Relaxed crystal structures

FeCo6Ga5 (Cmmm), relaxed in r2SCAN:
{"group": "Cmmm", "cell": {"a": 4.075, "b": 12.253, "c": 5.594}, "sites": [["Fe", "2a", 0, 0, 0], ["Co", "4l", 0, 0.5, 0.2505], ["Co", "8n", 0, 0.1659, 0.2497], ["Ga", "2d", 0, 0, 0.5], ["Ga", "4i", 0, 0.3359, 0], ["Ga", "4j", 0, 0.3322, 0.5]]}

CoGa2 (Fm-3m), relaxed in r2SCAN:
{"group": "Fm-3m", "cell": {"a": 5.603}, "sites": [["Co", "4a", 0, 0, 0], ["Ga", "8c", 0.25, 0.25, 0.25]]}

Co3Ga4 (Im-3m), relaxed in r2SCAN:
{"group": "Im-3m", "cell": {"a": 5.658}, "sites": [["Co", "6b", 0, 0.5, 0.5], ["Ga", "8c", 0.25, 0.25, 0.25]]}

Co5Ga8 (P4/mmm), relaxed in r2SCAN:
{"group": "P4/mmm", "cell": {"a": 8.181, "c": 2.684}, "sites": [["Co", "1a", 0, 0, 0], ["Co", "4j", 0.2536, 0.2536, 0], ["Ga", "4m", 0.2532, 0, 0.5], ["Ga", "4o", 0.2447, 0.5, 0.5]]}
